Relaxed structures: Fm-3m Rh(111) on P42/nmc HfO2(101)

7 cells of Rh(111) on 2 of HfO2(101), with [12-3] along [010]; the film is strained by +1.9% and +0.4% in the plane and −0.4% along its normal. The learned potential PET-MAD placed the film on the substrate, for up to three pairs of terminations. DFT then relaxed up to 6 Å on each side of the interface, with the rest of the substrate held and the rest of the film rigid, and the same atoms of each slab alone.

The strained slab of Fm-3m Rh(111) alone (Rh42), relaxed in r2SCAN+rVV10:
42
Lattice="-7.1284 0 0 -3.5642 -6.265 0 0 0 24" pbc="T T F"
Rh -6.34 -6.229 6.631
Rh -8.886 -5.334 6.631
Rh -4.303 -4.44 6.631
Rh -6.849 -3.544 6.632
Rh -2.267 -2.65 6.631
Rh -4.812 -1.754 6.631
Rh -7.358 -0.859 6.631
Rh -3.296 -5.636 8.751
Rh -5.843 -4.741 8.751
Rh -8.388 -3.846 8.751
Rh -3.806 -2.951 8.751
Rh -6.351 -2.056 8.751
Rh -1.769 -1.161 8.751
Rh -4.315 -0.267 8.75
Rh -4.83 -5.937 10.903
Rh -7.376 -5.042 10.903
Rh -2.793 -4.147 10.903
Rh -5.34 -3.252 10.903
Rh -7.885 -2.357 10.903
Rh -3.303 -1.462 10.903
Rh -5.849 -0.567 10.903
Rh -6.364 -6.239 13.095
Rh -8.909 -5.344 13.095
Rh -4.327 -4.449 13.095
Rh -6.873 -3.554 13.095
Rh -2.29 -2.659 13.095
Rh -4.836 -1.764 13.095
Rh -7.382 -0.869 13.095
Rh -3.317 -5.642 15.249
Rh -5.863 -4.747 15.249
Rh -8.409 -3.852 15.249
Rh -3.827 -2.957 15.249
Rh -6.372 -2.062 15.249
Rh -1.79 -1.167 15.249
Rh -4.336 -0.272 15.249
Rh -4.85 -5.946 17.369
Rh -7.396 -5.051 17.369
Rh -2.813 -4.156 17.369
Rh -5.359 -3.261 17.369
Rh -7.905 -2.366 17.369
Rh -3.322 -1.471 17.369
Rh -5.868 -0.576 17.369
